Relaxed structures from a DFT study of atomic Cl adsorbed on amorphous Ta2O5 with 4.7 OH per nm²

They can include metastable forms and reference structures, such as a clean host or a free molecule. Learned potentials proposed many of the starting structures, and made any amorphous part.

A slab (ClH12O66Ta24, net moment 1 μB), relaxed in r2SCAN+rVV10 with the first 49 atoms held:
103
Lattice="11.1278 0 0 -0.443 11.4116 0 0 0 29" pbc="T T F"
H 3.724 9.519 5
H 2.882 7.387 5.176
O 2.842 9.295 5.318
O 2.924 6.495 5.567
H 0.595 9.244 5.573
H 1.855 0.684 6.546
O 0.745 9.534 6.479
H 6.773 5.905 6.679
O 9.882 7.999 6.74
O 7.698 6.181 6.752
O 4.599 10.291 6.785
O 2.536 0.328 7.125
O 4.84 5.154 7.054
Ta 2.679 9.712 7.248
Ta 3.183 6.081 7.387
O 7.596 0.341 7.471
O 9.711 10.951 7.577
H 5.228 4.593 7.747
O 1.61 5.16 7.701
O 10.525 2.332 7.774
O 10.202 5.142 7.752
Ta 9.133 6.652 7.841
O 3.209 7.957 7.753
Ta 5.841 0.005 8.033
O 1.934 2.64 7.963
Ta 10.502 9.309 8.037
O 4.866 1.625 8.154
Ta 9.224 1.087 8.33
Ta 0.371 3.85 8.551
O 7.918 2.576 8.663
O 1.227 9.525 8.707
Ta 3.028 1.444 8.814
O 8.508 8.423 8.819
O 3.427 10.754 8.916
O -0.254 7.551 9.128
O 3.652 5.793 9.381
O 8.093 5.995 9.474
O 5.946 4.169 9.618
O 5.814 10.594 9.649
Ta 7.89 4.029 9.814
O 9.86 3.814 9.904
O 9.649 0.663 10.041
O 5.704 8.032 9.97
O 10.435 9.963 10.014
O 1.763 1.004 10.234
O 3.557 2.826 10.165
O 1.224 3.877 10.188
Ta 7.494 7.897 10.373
O 2.809 8.551 10.393
Ta 4.331 4.616 10.551
Ta 0.815 8.41 10.552
Ta 4.369 9.528 10.641
Ta -0.219 11.392 11.199
O 1.231 6.753 11.406
O 7.716 9.408 11.468
O -0.033 2.03 11.554
O 8.012 3.515 11.588
O 3.774 11.175 11.62
Ta 1.96 2.737 11.695
O 10.208 8.099 11.726
O 0.983 9.977 11.715
O 2.919 4.603 11.935
O 5.377 5.503 11.895
Ta 10.048 3.587 11.976
O 9.97 5.428 11.998
O 7.702 6.82 12.002
O 4.848 8.95 12.346
O 1.636 0.832 12.708
O 3.564 2.288 12.673
O 9.726 11.107 12.696
O 0.799 3.919 12.83
Ta 1.76 5.836 13.043
Ta 9.67 7.01 13.093
Ta 3.537 0.412 13.218
Ta 8.233 10.136 13.161
Ta 6.509 5.926 13.324
O 3.059 7.164 13.259
O 6.768 11.304 13.276
O 9.419 3.156 13.75
O 0.171 6.661 13.927
O 8.668 8.469 13.981
O 2.982 10.049 14.03
O 8.358 5.671 14.161
Ta 4.056 8.511 14.163
O 6.325 4.256 14.268
O 5.697 7.21 14.285
O 4.952 0.81 14.491
O 2.385 5.169 14.776
Ta 8.063 3.78 14.887
Ta 6.641 0.331 15.117
Cl 1.749 1.161 15.052
H 2.13 4.319 15.146
O 5.504 9.675 15.127
O 8.09 10.745 15.188
O 7.453 2.03 15.315
H 6.153 9.071 15.508
O 3.427 7.792 15.811
H 3.086 6.886 15.869
H 8.509 10.292 15.923
O 8.582 4.284 16.63
O 6.432 0.101 17.007
H 8.6 3.726 17.411
H 5.55 10.787 17.456

A slab (ClH12O66Ta24, net moment 1 μB), relaxed in r2SCAN+rVV10 with the first 49 atoms held:
103
Lattice="11.1278 0 0 -0.443 11.4116 0 0 0 29" pbc="T T F"
H 3.724 9.519 5
H 2.882 7.387 5.176
O 2.842 9.295 5.318
O 2.924 6.495 5.567
H 0.595 9.244 5.573
H 1.855 0.684 6.546
O 0.745 9.534 6.479
H 6.773 5.905 6.679
O 9.882 7.999 6.74
O 7.698 6.181 6.752
O 4.599 10.291 6.785
O 2.536 0.328 7.125
O 4.84 5.154 7.054
Ta 2.679 9.712 7.248
Ta 3.183 6.081 7.387
O 7.596 0.341 7.471
O 9.711 10.951 7.577
H 5.228 4.593 7.747
O 1.61 5.16 7.701
O 10.525 2.332 7.774
O 10.202 5.142 7.752
Ta 9.133 6.652 7.841
O 3.209 7.957 7.753
Ta 5.841 0.005 8.033
O 1.934 2.64 7.963
Ta 10.502 9.309 8.037
O 4.866 1.625 8.154
Ta 9.224 1.087 8.33
Ta 0.371 3.85 8.551
O 7.918 2.576 8.663
O 1.227 9.525 8.707
Ta 3.028 1.444 8.814
O 8.508 8.423 8.819
O 3.427 10.754 8.916
O -0.254 7.551 9.128
O 3.652 5.793 9.381
O 8.093 5.995 9.474
O 5.946 4.169 9.618
O 5.814 10.594 9.649
Ta 7.89 4.029 9.814
O 9.86 3.814 9.904
O 9.649 0.663 10.041
O 5.704 8.032 9.97
O 10.435 9.963 10.014
O 1.763 1.004 10.234
O 3.557 2.826 10.165
O 1.224 3.877 10.188
Ta 7.494 7.897 10.373
O 2.809 8.551 10.393
Ta 0.818 8.506 10.521
Ta 4.336 4.613 10.557
Ta 4.388 9.52 10.612
Ta 0.234 0.031 11.215
O 1.174 6.815 11.501
O 7.768 9.404 11.46
O 3.8 11.204 11.523
O -0.049 2.032 11.568
O 7.971 3.505 11.569
Ta 1.938 2.734 11.719
O 10.37 8.01 11.745
O 1.017 10.03 11.699
O 5.398 5.502 11.884
Ta 9.975 3.549 12.047
O 2.906 4.639 11.969
O 9.961 5.404 12.031
O 7.735 6.833 12.001
O 4.816 8.954 12.327
O 3.582 2.312 12.661
O 9.727 11.122 12.699
O 1.651 0.887 12.767
O 0.791 3.904 12.863
Ta 3.513 0.408 13.088
Ta 1.783 5.737 13.222
Ta 9.677 6.938 13.16
Ta 8.219 10.179 13.163
O 6.73 11.319 13.241
Ta 6.536 5.916 13.329
O 3.068 7.083 13.302
O 9.295 3.155 13.718
O 8.753 8.505 13.916
O 0.182 6.602 13.992
O 2.954 10.064 13.978
O 6.414 4.256 14.223
O 8.382 5.753 14.217
Ta 4.046 8.532 14.153
O 5.668 7.2 14.26
O 4.869 0.819 14.448
O 2.256 5.108 14.954
Ta 6.583 0.4 15.078
Ta 8.08 3.847 15.127
O 5.477 9.686 15.07
O 8.021 10.748 15.169
O 7.447 2.042 15.32
H 1.612 4.626 15.494
H 6.127 9.109 15.491
O 3.399 7.878 15.816
H 8.46 10.365 15.932
H 3.08 6.984 15.996
Cl 10.25 4.072 16.266
O 7.451 4.493 16.798
O 6.33 0.111 16.946
H 5.432 10.79 17.365
H 7.996 4.659 17.57

A slab (ClH12O66Ta24, net moment 1 μB), relaxed in r2SCAN+rVV10 with the first 49 atoms held:
103
Lattice="11.1278 0 0 -0.443 11.4116 0 0 0 29" pbc="T T F"
H 3.724 9.519 5
H 2.882 7.387 5.176
O 2.842 9.295 5.318
O 2.924 6.495 5.567
H 0.595 9.244 5.573
H 1.855 0.684 6.546
O 0.745 9.534 6.479
H 6.773 5.905 6.679
O 9.882 7.999 6.74
O 7.698 6.181 6.752
O 4.599 10.291 6.785
O 2.536 0.328 7.125
O 4.84 5.154 7.054
Ta 2.679 9.712 7.248
Ta 3.183 6.081 7.387
O 7.596 0.341 7.471
O 9.711 10.951 7.577
H 5.228 4.593 7.747
O 1.61 5.16 7.701
O 10.525 2.332 7.774
O 10.202 5.142 7.752
Ta 9.133 6.652 7.841
O 3.209 7.957 7.753
Ta 5.841 0.005 8.033
O 1.934 2.64 7.963
Ta 10.502 9.309 8.037
O 4.866 1.625 8.154
Ta 9.224 1.087 8.33
Ta 0.371 3.85 8.551
O 7.918 2.576 8.663
O 1.227 9.525 8.707
Ta 3.028 1.444 8.814
O 8.508 8.423 8.819
O 3.427 10.754 8.916
O -0.254 7.551 9.128
O 3.652 5.793 9.381
O 8.093 5.995 9.474
O 5.946 4.169 9.618
O 5.814 10.594 9.649
Ta 7.89 4.029 9.814
O 9.86 3.814 9.904
O 9.649 0.663 10.041
O 5.704 8.032 9.97
O 10.435 9.963 10.014
O 1.763 1.004 10.234
O 3.557 2.826 10.165
O 1.224 3.877 10.188
Ta 7.494 7.897 10.373
O 2.809 8.551 10.393
Ta 4.325 4.608 10.546
Ta 0.811 8.427 10.548
Ta 4.377 9.517 10.608
Ta -0.2 11.403 11.213
O 1.206 6.768 11.411
O 7.687 9.406 11.484
O 3.767 11.215 11.508
O -0.043 2.028 11.564
O 8.01 3.511 11.586
Ta 1.951 2.721 11.722
O 10.174 8.101 11.728
O 0.984 9.976 11.734
O 2.918 4.607 11.946
O 5.369 5.504 11.879
Ta 10.041 3.583 11.982
O 9.968 5.431 11.971
O 7.688 6.825 11.992
O 4.829 9.014 12.336
O 3.572 2.301 12.689
O 9.688 11.126 12.681
O 1.638 0.873 12.763
O 0.791 3.926 12.839
Ta 1.774 5.849 13.025
Ta 3.493 0.388 13.083
Ta 9.664 6.976 13.084
O 3.061 7.187 13.218
Ta 8.17 10.211 13.154
O 6.733 11.398 13.223
Ta 6.483 5.945 13.314
O 9.398 3.181 13.754
O 0.154 6.64 13.919
O 8.665 8.498 13.977
O 2.923 10.087 14.015
O 8.334 5.682 14.119
O 5.648 7.236 14.239
Ta 4.023 8.551 14.15
O 6.295 4.288 14.273
O 4.86 0.798 14.453
O 2.365 5.269 14.808
Ta 8.021 3.783 14.89
Ta 6.553 0.36 15.096
O 5.492 9.689 15.081
O 8.014 10.78 15.156
O 7.39 2.049 15.318
H 1.926 4.576 15.308
H 6.124 9.101 15.526
H 3.03 6.914 15.816
O 3.376 7.823 15.775
H 8.299 10.178 15.861
Cl 8.202 7.981 16.322
O 8.588 4.373 16.581
H 8.659 5.307 16.819
O 6.321 0.124 16.966
H 5.527 10.807 17.481
